Relaxed structures: P63/mmc Zr(0001) on P63/mmc WS2(0001)

1 cell of Zr(0001) on 1 of WS2(0001), with [1-210] along [11-20]; the film is strained by −2.1% and −2.1% in the plane and +1.5% along its normal. The learned potential PET-MAD placed the film on the substrate, for up to three pairs of terminations. DFT then relaxed up to 6 Å on each side of the interface, with the rest of the substrate held and the rest of the film rigid, and the same atoms of each slab alone.

The interface (S8W4Zr5), relaxed in r2SCAN+rVV10:
17
Lattice="3.1674 0 0 -1.5837 2.7431 0 0 0 48" pbc="T T F"
S 1.585 0.913 7.067
W -0.001 1.827 8.629
S 1.584 0.914 10.191
S 0 1.829 13.244
W 1.584 0.914 14.806
S 0 1.829 16.367
S 1.584 0.914 19.453
W 0 1.829 21.015
S 1.584 0.914 22.577
S 0.023 1.83 25.629
W 1.606 0.917 27.175
S 0.017 1.835 28.845
Zr 1.608 0.917 30.691
Zr 0.021 0.004 33.267
Zr 1.591 0.928 35.906
Zr 0.009 0.011 38.542
Zr 1.585 0.91 40.996

The strained slab of P63/mmc Zr(0001) alone (Zr5), relaxed in r2SCAN+rVV10:
5
Lattice="3.1674 0 0 -1.5837 2.7431 0 0 0 24" pbc="T T F"
Zr 1.625 0.913 6.887
Zr 0.028 0.005 9.332
Zr 1.605 0.924 11.999
Zr 0.023 0.007 14.634
Zr 1.598 0.906 17.088
